Relaxed structures: Pnma LaGaO3(110) on P3221 SiO2(10-10)

1 cell of LaGaO3(110) on 2 of SiO2(10-10), with [001] along [0001]; the film is strained by +2.5% and −2.3% in the plane and +0.3% along its normal. The learned potential PET-MAD placed the film on the substrate, for up to three pairs of terminations. DFT then relaxed up to 6 Å on each side of the interface, with the rest of the substrate held and the rest of the film rigid, and the same atoms of each slab alone.

The interface (18 Ga, 18 La, 114 O and 30 Si atoms), relaxed in r2SCAN+rVV10:
180
Lattice="0 5.3827 0 -9.748 0 0 0 0 56" pbc="T T F"
O -5.275 4.505 7.037
O -0.401 4.505 7.037
Si -4.905 3.753 8.288
Si -0.031 3.753 8.288
O -5.613 2.419 8.83
O -0.739 2.419 8.83
O -8.673 4.196 9.384
O -3.799 4.196 9.384
O -7.62 1.178 9.974
O -2.746 1.178 9.974
Si -6.153 1.794 10.22
Si -1.279 1.794 10.22
Si -8.588 5.38 10.496
Si -3.714 5.38 10.496
O -5.193 0.599 10.726
O -0.319 0.599 10.726
O -6.186 2.972 11.322
O -1.312 2.972 11.322
O -8.052 4.76 11.879
O -3.178 4.76 11.879
Si -7.129 3.579 12.482
Si -2.255 3.579 12.482
O -8.072 2.396 13.047
O -3.198 2.396 13.047
O -6.204 4.193 13.647
O -1.33 4.193 13.647
O -5.219 1.19 14.216
O -0.345 1.19 14.216
Si -8.616 1.794 14.441
Si -3.742 1.794 14.441
Si -6.179 0 14.742
Si -1.305 0 14.742
O -7.656 0.604 14.967
O -2.782 0.604 14.967
O -8.641 2.984 15.536
O -3.767 2.984 15.536
O -5.636 4.779 16.134
O -0.762 4.779 16.134
Si -9.575 3.588 16.702
Si -4.701 3.588 16.702
O -5.636 2.398 17.27
O -0.762 2.398 17.27
O -8.641 4.193 17.868
O -3.767 4.193 17.868
O -7.656 1.19 18.437
O -2.782 1.19 18.437
Si -6.179 1.794 18.663
Si -1.305 1.794 18.663
Si -8.616 0 18.963
Si -3.742 0 18.963
O -5.219 0.604 19.189
O -0.345 0.604 19.189
O -6.204 2.984 19.757
O -1.33 2.984 19.757
O -8.073 4.779 20.355
O -3.199 4.779 20.355
Si -7.138 3.588 20.923
Si -2.264 3.588 20.923
O -8.073 2.398 21.491
O -3.199 2.398 21.491
O -6.204 4.193 22.089
O -1.33 4.193 22.089
O -5.219 1.19 22.658
O -0.345 1.19 22.658
Si -8.616 1.794 22.884
Si -3.742 1.794 22.884
Si -6.175 0.007 23.174
Si -1.293 0.001 23.172
O -7.661 0.582 23.37
O -2.776 0.599 23.403
O -3.818 2.936 24.038
O -8.665 2.874 24.079
O -0.671 4.766 24.5
O -5.577 4.85 24.567
Si -4.766 3.599 25.17
Si -9.39 3.767 25.211
O -5.87 2.536 25.729
O -8.241 4.527 26.03
O -1.822 0.878 26.31
O -0.51 3.013 26.333
O -3.782 4.189 26.363
Si -3.062 0.137 27.012
O -4.198 1.302 27.061
Si -5.778 1.737 27.157
Si -0.827 1.754 27.273
O -6.655 0.437 27.491
Si -8.147 5.157 27.516
O -9.217 0.977 27.633
O -6.045 2.846 28.302
O -2.39 4.981 28.4
O -1.54 2.177 28.681
O -8.371 4.122 28.735
La -3.843 3.247 29.152
O -4.264 1.02 29.54
Ga -7.11 3.306 29.893
Ga -2.383 0.707 30.012
O -8.002 1.903 30.678
La -0.354 3.334 30.71
O -5.49 3.273 30.939
O -0.691 0.307 30.966
O -2.556 2.274 31.162
O -3.244 4.834 31.194
La -5.584 0.614 31.282
O -7.774 4.569 31.328
Ga -8.743 0.701 32.042
Ga -3.783 3.394 32.276
O -9.671 2.244 32.881
La -2.053 0.733 33.166
O -4.363 1.825 33.223
O -7.12 1.048 33.297
O -5.005 4.529 33.336
La -7.211 3.433 33.422
O -2.291 3.725 33.478
O -9.439 4.93 33.548
Ga -5.463 0.697 34.444
Ga -0.584 3.399 34.4
O -1.517 1.894 35.25
La -3.713 3.345 35.426
O -8.669 3.061 35.516
O -6.586 4.907 35.527
O -3.86 0.369 35.606
O -5.917 2.229 35.557
La -8.769 0.659 35.674
O -1.253 4.588 35.833
Ga -2.183 0.706 36.672
Ga -7.057 3.398 36.673
O -3.112 2.206 37.513
La -5.347 0.753 37.672
O -0.503 1.042 37.736
O -7.527 1.886 37.816
O -5.444 3.731 37.827
O -8.194 4.565 37.792
La -0.653 3.451 37.921
O -2.846 4.9 38.095
Ga -8.679 0.707 38.922
Ga -3.806 3.397 38.922
O -4.763 1.894 39.748
La -6.959 3.345 39.925
O -2.167 3.061 40.014
O -0.084 4.907 40.025
O -7.106 0.369 40.104
O -9.163 2.229 40.055
La -2.267 0.659 40.172
O -4.499 4.588 40.331
Ga -5.429 0.706 41.17
Ga -0.555 3.398 41.171
O -6.358 2.206 42.011
La -8.593 0.753 42.17
O -3.749 1.042 42.234
O -1.025 1.886 42.314
O -8.69 3.731 42.325
O -1.692 4.565 42.29
La -3.899 3.451 42.419
O -6.092 4.9 42.593
Ga -2.177 0.707 43.42
Ga -7.052 3.397 43.42
O -7.982 1.877 44.271
La -0.428 3.346 44.362
O -2.61 2.282 44.517
O -5.409 3.072 44.488
O -3.373 4.956 44.468
O -0.59 0.355 44.655
La -5.54 0.663 44.651
O -7.778 4.571 44.821
Ga -3.794 3.47 45.605
Ga -8.66 0.65 45.758
O -9.567 2.191 46.498
O -6.94 0.97 46.721
O -4.164 1.911 46.669
O -2.21 3.924 46.737
La -2.044 0.881 46.76
O -5.002 4.562 46.757
La -7.105 3.393 46.904
O -9.252 4.803 47.29
Ga -0.615 3.422 47.688
Ga -5.307 0.907 47.849
O -5.88 2.514 48.722
O -1.581 2.393 48.792
La -3.775 3.432 48.844
O -3.924 0.316 48.94

The strained slab of Pnma LaGaO3(110) alone (18 Ga, 18 La and 54 O atoms), relaxed in r2SCAN+rVV10:
90
Lattice="0 5.3827 0 -9.748 0 0 0 0 33.6" pbc="T T F"
O -3.758 1.266 6.812
La -3.864 3.542 6.849
O -6.044 4.557 6.909
O -1.77 4.481 6.986
Ga -2.335 0.69 7.876
Ga -7.018 3.551 8.024
O -8.126 2.17 8.421
La -0.517 3.571 8.793
La -5.571 0.721 8.942
O -2.618 2.404 8.946
O -0.692 0.61 8.995
O -5.426 3.054 8.981
O -3.467 5.053 9.049
O -7.803 4.787 9.21
Ga -8.722 0.935 9.957
Ga -3.83 3.502 10.108
O -9.597 2.405 10.883
La -2.083 0.918 11.075
O -7.035 1.236 11.052
O -4.25 2.009 11.23
O -2.219 3.901 11.223
O -5.017 4.684 11.197
La -7.194 3.614 11.349
O -9.39 5.096 11.444
Ga -5.447 0.872 12.273
Ga -0.576 3.582 12.292
O -1.529 2.073 13.125
La -3.725 3.524 13.302
O -5.929 2.408 13.432
O -8.68 3.24 13.391
O -6.598 5.087 13.402
O -3.872 0.548 13.481
La -8.781 0.838 13.549
O -1.265 4.767 13.708
Ga -2.195 0.885 14.547
Ga -7.069 3.577 14.548
O -3.124 2.385 15.388
La -5.359 0.932 15.547
O -0.515 1.221 15.611
O -7.539 2.065 15.691
O -5.456 3.91 15.702
O -8.206 4.745 15.667
La -0.665 3.631 15.796
O -2.858 5.079 15.97
Ga -8.691 0.886 16.797
Ga -3.817 3.576 16.797
O -4.775 2.073 17.623
La -6.971 3.524 17.8
O -9.175 2.408 17.93
O -2.179 3.24 17.889
O -0.096 5.087 17.901
O -7.118 0.548 17.979
La -2.279 0.838 18.047
O -4.511 4.767 18.206
Ga -5.441 0.885 19.045
Ga -0.567 3.577 19.046
O -6.37 2.385 19.886
La -8.604 0.932 20.045
O -3.761 1.221 20.109
O -1.037 2.065 20.189
O -8.702 3.91 20.2
O -1.703 4.745 20.165
La -3.911 3.631 20.294
O -6.104 5.079 20.468
Ga -2.189 0.886 21.295
Ga -7.063 3.576 21.295
O -7.994 2.057 22.146
La -0.44 3.525 22.237
O -3.385 5.135 22.343
O -2.622 2.462 22.392
O -5.421 3.251 22.363
O -0.602 0.534 22.53
La -5.552 0.842 22.527
O -7.79 4.751 22.696
Ga -3.806 3.649 23.48
Ga -8.671 0.829 23.633
O -9.579 2.37 24.373
O -4.176 2.09 24.544
O -6.951 1.149 24.596
La -2.056 1.06 24.635
O -2.222 4.104 24.612
O -5.013 4.741 24.632
La -7.117 3.572 24.779
O -9.263 4.982 25.165
Ga -0.627 3.601 25.563
Ga -5.319 1.086 25.724
O -5.892 2.694 26.597
O -1.593 2.572 26.667
La -3.787 3.611 26.719
O -3.935 0.495 26.815

The interface (18 Ga, 18 La, 114 O and 30 Si atoms), relaxed in r2SCAN+rVV10:
180
Lattice="0 5.3827 0 -9.748 0 0 0 0 56" pbc="T T F"
O -8.764 3.945 7.395
O -3.89 3.945 7.395
O -6.995 0.761 7.634
O -2.122 0.761 7.634
Si -8.28 5.165 8.184
Si -3.406 5.165 8.184
Si -5.91 1.584 8.402
Si -1.036 1.584 8.402
O -9.342 1.032 8.491
O -4.468 1.032 8.491
O -6.19 2.802 9.346
O -1.316 2.802 9.346
O -7.778 4.863 9.749
O -2.904 4.863 9.749
Si -7.112 3.586 10.444
Si -2.238 3.586 10.444
O -8.122 2.469 11.019
O -3.248 2.469 11.019
O -6.176 4.16 11.63
O -1.302 4.16 11.63
O -5.216 1.18 12.153
O -0.342 1.18 12.153
Si -8.619 1.802 12.398
Si -3.745 1.802 12.398
Si -6.179 0 12.699
Si -1.305 0 12.699
O -7.656 0.604 12.925
O -2.782 0.604 12.925
O -8.641 2.984 13.493
O -3.767 2.984 13.493
O -5.636 4.779 14.091
O -0.762 4.779 14.091
Si -9.575 3.588 14.66
Si -4.701 3.588 14.66
O -5.636 2.398 15.228
O -0.762 2.398 15.228
O -8.641 4.193 15.826
O -3.767 4.193 15.826
O -7.656 1.19 16.394
O -2.782 1.19 16.394
Si -6.179 1.794 16.62
Si -1.305 1.794 16.62
Si -8.616 0 16.92
Si -3.742 0 16.92
O -5.219 0.604 17.146
O -0.345 0.604 17.146
O -6.204 2.984 17.714
O -1.33 2.984 17.714
O -8.073 4.779 18.312
O -3.199 4.779 18.312
Si -7.138 3.588 18.881
Si -2.264 3.588 18.881
O -8.073 2.398 19.449
O -3.199 2.398 19.449
O -6.204 4.193 20.047
O -1.33 4.193 20.047
O -5.219 1.19 20.615
O -0.345 1.19 20.615
Si -8.616 1.794 20.841
Si -3.742 1.794 20.841
Si -6.179 0 21.141
Si -1.305 0 21.141
O -7.656 0.604 21.367
O -2.782 0.604 21.367
O -8.641 2.984 21.936
O -3.767 2.984 21.936
O -5.681 4.731 22.531
O -0.793 4.758 22.531
Si -9.538 3.632 23.107
Si -4.681 3.603 23.11
O -5.486 2.36 23.782
O -0.622 2.406 23.752
O -3.746 4.342 24.195
O -8.591 4.356 24.186
O -2.45 1.09 25.057
O -7.283 0.983 25.186
Si -5.939 1.852 25.25
Si -1.059 1.897 25.223
Si -3.515 5.329 25.436
Si -8.475 5.307 25.486
O -0.021 0.817 25.812
O -4.823 0.835 25.898
O -1.131 3.233 26.137
O -6.042 3.174 26.171
O -8.272 4.348 26.768
O -3.229 4.457 26.766
Si -6.971 3.653 27.446
Si -2.013 3.538 27.499
O -2.08 2.034 28.152
O -7.082 2.377 28.431
O -6.361 4.832 28.407
La -4.356 0.877 28.618
O -1.578 4.614 28.631
O -4.259 3.097 28.889
Ga -1.231 0.837 29.6
Ga -5.891 3.445 29.799
O -0.141 2.165 30.284
La -7.83 0.851 30.418
O -2.84 0.993 30.58
O -5.653 1.788 30.778
La -2.654 3.509 30.808
O -7.519 3.86 30.835
O -4.841 4.583 30.895
O -0.402 4.988 30.968
Ga -9.232 3.446 31.736
Ga -4.419 0.736 31.913
O -8.316 1.888 32.59
O -1.151 3.083 32.849
O -3.889 2.308 32.899
La -6.144 3.403 32.894
O -3.184 4.997 32.98
O -5.939 0.399 33.121
La -1.002 0.69 33.096
O -8.59 4.587 33.273
Ga -7.644 0.729 34.068
Ga -2.76 3.435 34.073
O -6.698 2.236 34.914
La -4.502 0.785 35.091
O -9.295 1.069 35.18
O -2.298 1.901 35.222
O -1.629 4.605 35.192
La -9.194 3.471 35.338
O -4.355 3.761 35.27
O -6.962 4.925 35.497
Ga -1.158 0.732 36.337
Ga -6.032 3.424 36.336
O -5.104 1.924 37.178
La -2.869 3.377 37.336
O -7.712 3.088 37.401
O -2.772 0.399 37.491
O -0.688 2.244 37.481
O -0.022 4.947 37.456
La -7.562 0.678 37.585
O -5.37 4.613 37.759
Ga -4.41 0.733 38.586
Ga -9.284 3.423 38.586
O -3.452 2.236 39.413
La -1.256 0.785 39.589
O -6.049 1.069 39.679
O -8.8 1.901 39.72
O -8.131 4.605 39.69
La -5.948 3.471 39.836
O -1.109 3.761 39.769
O -3.716 4.925 39.995
Ga -7.66 0.732 40.835
Ga -2.786 3.424 40.834
O -1.858 1.924 41.676
La -9.371 3.377 41.834
O -4.466 3.088 41.899
O -9.274 0.399 41.989
O -7.19 2.244 41.979
O -6.524 4.947 41.954
La -4.316 0.678 42.083
O -2.123 4.613 42.257
Ga -1.164 0.733 43.084
Ga -6.038 3.423 43.084
O -0.233 2.252 43.935
La -7.787 0.784 44.027
O -4.843 4.557 44.133
O -2.806 1.058 44.152
O -5.606 1.848 44.181
La -2.675 3.466 44.316
O -7.625 3.775 44.32
O -0.437 4.941 44.485
Ga -4.421 0.66 45.269
Ga -9.304 3.479 45.422
O -8.396 1.939 46.162
O -4.052 2.219 46.333
O -6.005 0.205 46.401
La -6.171 3.249 46.425
O -1.276 3.16 46.386
O -3.214 4.95 46.421
La -1.11 0.736 46.568
O -8.712 4.709 46.954
Ga -7.6 0.708 47.352
Ga -2.909 3.223 47.513
O -2.335 1.615 48.386
La -4.441 0.698 48.509
O -6.634 1.737 48.456
O -4.292 3.814 48.604

The interface (18 Ga, 18 La, 114 O and 30 Si atoms), relaxed in r2SCAN+rVV10:
180
Lattice="0 5.3827 0 -9.748 0 0 0 0 56" pbc="T T F"
O -5.275 4.505 6.974
O -0.401 4.505 6.974
Si -4.905 3.753 8.225
Si -0.031 3.753 8.225
O -5.613 2.419 8.767
O -0.739 2.419 8.767
O -8.673 4.196 9.321
O -3.799 4.196 9.321
O -7.62 1.178 9.911
O -2.746 1.178 9.911
Si -6.153 1.794 10.157
Si -1.279 1.794 10.157
Si -8.588 5.38 10.433
Si -3.714 5.38 10.433
O -5.193 0.599 10.663
O -0.319 0.599 10.663
O -6.186 2.972 11.259
O -1.312 2.972 11.259
O -8.052 4.76 11.816
O -3.178 4.76 11.816
Si -7.129 3.579 12.419
Si -2.255 3.579 12.419
O -8.072 2.396 12.984
O -3.198 2.396 12.984
O -6.204 4.193 13.584
O -1.33 4.193 13.584
O -5.219 1.19 14.152
O -0.345 1.19 14.152
Si -8.616 1.794 14.378
Si -3.742 1.794 14.378
Si -6.179 0 14.678
Si -1.305 0 14.678
O -7.656 0.604 14.904
O -2.782 0.604 14.904
O -8.641 2.984 15.473
O -3.767 2.984 15.473
O -5.636 4.779 16.071
O -0.762 4.779 16.071
Si -9.575 3.588 16.639
Si -4.701 3.588 16.639
O -5.636 2.398 17.207
O -0.762 2.398 17.207
O -8.641 4.193 17.805
O -3.767 4.193 17.805
O -7.656 1.19 18.373
O -2.782 1.19 18.373
Si -6.179 1.794 18.599
Si -1.305 1.794 18.599
Si -8.616 0 18.899
Si -3.742 0 18.899
O -5.219 0.604 19.125
O -0.345 0.604 19.125
O -6.204 2.984 19.694
O -1.33 2.984 19.694
O -8.073 4.779 20.292
O -3.199 4.779 20.292
Si -7.138 3.588 20.86
Si -2.264 3.588 20.86
O -8.073 2.398 21.428
O -3.199 2.398 21.428
O -6.204 4.193 22.026
O -1.33 4.193 22.026
O -5.219 1.19 22.594
O -0.345 1.19 22.594
Si -8.616 1.794 22.82
Si -3.742 1.794 22.82
Si -6.181 0.002 23.121
Si -1.3 0.001 23.113
O -7.663 0.6 23.347
O -2.776 0.6 23.315
O -8.571 3.034 23.856
O -3.869 2.895 24.035
O -0.754 4.745 24.492
O -5.642 4.785 24.515
Si -9.621 3.485 24.987
O -0.808 2.179 25.201
Si -4.882 3.511 25.158
O -5.95 2.424 25.697
O -2.937 0.793 26.27
O -8.784 3.932 26.316
Si -1.546 1.576 26.513
O -4.203 3.999 26.545
O -7.699 1.018 26.802
O -0.526 0.441 27.118
Si -6.361 1.87 27.17
Si -8.749 5.291 27.22
Si -3.878 5.374 27.315
O -1.899 2.832 27.408
O -5.214 0.83 27.677
O -6.632 2.931 28.354
O -8.543 4.859 28.787
O -3.162 5.104 28.783
La -1.002 3.768 29.114
O -0.836 1.431 29.466
Ga -7.389 3.693 29.859
Ga -2.528 0.987 30.141
O -9.013 3.35 30.963
O -6.874 5.121 31.018
La -9.074 0.924 31.082
O -6.415 2.583 31.138
O -4.154 0.757 31.162
O -2.295 2.575 31.243
La -4.342 3.764 31.236
O -1.632 5.12 31.212
Ga -5.862 1.022 32.073
Ga -1.096 3.702 32.335
O -9.671 4.982 33.137
La -7.55 3.692 33.188
O -7.498 1.278 33.327
O -4.811 2.201 33.335
O -5.365 4.878 33.296
La -2.666 1.037 33.414
O -0.417 2.302 33.445
O -2.655 4.024 33.444
Ga -9.164 0.94 34.453
Ga -4.287 3.675 34.476
O -8.22 4.862 35.276
O -1.068 0.646 35.542
La -6.024 0.93 35.452
O -3.151 2.492 35.553
O -5.877 3.337 35.632
O -3.82 5.196 35.583
La -0.968 3.627 35.699
O -8.484 2.173 35.858
Ga -2.679 0.983 36.699
Ga -7.554 3.674 36.697
O -6.625 5.174 37.539
La -4.39 3.721 37.698
O -1.543 2.15 37.817
O -9.234 4.009 37.762
O -2.21 4.854 37.842
La -9.084 1.036 37.947
O -4.293 1.316 37.853
O -6.891 2.485 38.12
Ga -5.931 0.982 38.947
Ga -1.058 3.675 38.947
O -4.974 4.862 39.774
O -7.57 0.646 40.04
La -2.778 0.93 39.95
O -9.653 2.492 40.051
O -2.631 3.337 40.13
O -0.574 5.196 40.081
La -7.47 3.627 40.197
O -5.238 2.173 40.356
Ga -9.181 0.983 41.197
Ga -4.308 3.674 41.195
O -3.379 5.174 42.037
La -1.144 3.721 42.196
O -8.045 2.15 42.316
O -5.988 4.009 42.26
O -8.712 4.854 42.34
La -5.838 1.036 42.445
O -1.047 1.316 42.351
O -3.645 2.485 42.618
Ga -2.685 0.982 43.445
Ga -7.559 3.675 43.445
O -1.659 4.951 44.267
La -9.218 0.932 44.505
O -4.362 0.625 44.552
O -6.463 2.469 44.565
O -9.16 3.33 44.569
La -4.293 3.634 44.603
O -7.016 5.166 44.585
O -2.147 2.273 44.791
Ga -1.074 3.713 45.598
Ga -5.957 0.961 45.801
O -7.676 1.205 46.749
O -4.812 2.214 46.682
La -7.654 3.72 46.706
O -2.729 4.184 46.706
O -0.042 4.981 46.654
La -2.643 1.148 46.929
O -0.617 2.337 46.851
O -5.478 4.829 47.052
Ga -4.26 3.64 47.755
Ga -9.172 1.288 47.912
O -8.597 2.952 48.721
O -3.189 2.82 48.941
La -0.981 3.783 48.898
O -0.767 0.673 49.022

The strained slab of Pnma LaGaO3(110) alone (18 Ga, 18 La and 54 O atoms), relaxed in r2SCAN+rVV10:
90
Lattice="0 5.3827 0 -9.748 0 0 0 0 33.6" pbc="T T F"
O -1.281 1.301 6.758
La -1.111 3.58 6.817
O -8.661 4.495 6.794
O -3.23 4.442 7.032
Ga -2.646 0.707 7.865
Ga -7.597 3.693 7.987
O -6.392 2.493 8.687
La -9.197 0.822 8.859
O -1.471 5.013 8.91
O -4.174 0.74 9.013
O -9.128 3.151 9.041
La -4.224 3.636 9.016
O -2.102 2.363 9.083
O -7.03 5.107 9.062
Ga -5.894 0.994 9.947
Ga -1.039 3.624 10.146
O -9.702 5.032 10.971
La -7.553 3.687 11.15
La -2.656 1.026 11.249
O -7.511 1.325 11.177
O -4.859 2.193 11.158
O -2.697 4.015 11.175
O -5.393 4.885 11.186
O -0.469 2.355 11.455
Ga -9.183 0.951 12.304
Ga -4.289 3.68 12.3
O -8.223 4.857 13.129
La -6.027 0.925 13.305
O -1.071 0.641 13.395
O -3.154 2.487 13.406
O -3.823 5.191 13.436
O -5.88 3.332 13.485
La -0.971 3.622 13.552
O -8.487 2.168 13.711
Ga -2.683 0.978 14.551
Ga -7.557 3.669 14.55
O -6.628 5.169 15.392
La -4.393 3.716 15.55
O -9.237 4.004 15.615
O -4.296 1.311 15.706
O -1.546 2.145 15.67
O -2.213 4.849 15.695
La -9.087 1.031 15.799
O -6.894 2.48 15.973
Ga -5.934 0.977 16.8
Ga -1.06 3.67 16.8
O -4.977 4.857 17.627
La -2.781 0.925 17.803
O -7.573 0.641 17.893
O -9.656 2.487 17.904
O -0.577 5.191 17.934
O -2.634 3.332 17.983
La -7.473 3.622 18.05
O -5.241 2.168 18.209
Ga -9.184 0.978 19.049
Ga -4.311 3.669 19.048
O -3.382 5.169 19.89
La -1.147 3.716 20.049
O -5.991 4.004 20.113
O -1.05 1.311 20.204
O -8.048 2.145 20.168
O -8.715 4.849 20.193
La -5.841 1.031 20.297
O -3.648 2.48 20.471
Ga -2.688 0.977 21.298
Ga -7.562 3.67 21.298
O -1.662 4.946 22.12
O -4.365 0.62 22.405
La -9.221 0.927 22.357
O -6.466 2.464 22.418
O -9.163 3.326 22.422
O -7.019 5.161 22.438
La -4.296 3.629 22.455
O -2.15 2.269 22.644
Ga -1.077 3.708 23.451
Ga -5.96 0.957 23.654
O -4.815 2.209 24.535
O -0.044 4.977 24.507
O -7.679 1.2 24.602
La -7.657 3.716 24.559
O -2.732 4.179 24.559
O -0.62 2.332 24.704
La -2.646 1.143 24.782
O -5.481 4.824 24.905
Ga -4.263 3.635 25.607
Ga -9.175 1.283 25.765
O -8.6 2.947 26.574
O -3.192 2.815 26.793
La -0.984 3.778 26.751
O -0.77 0.668 26.875
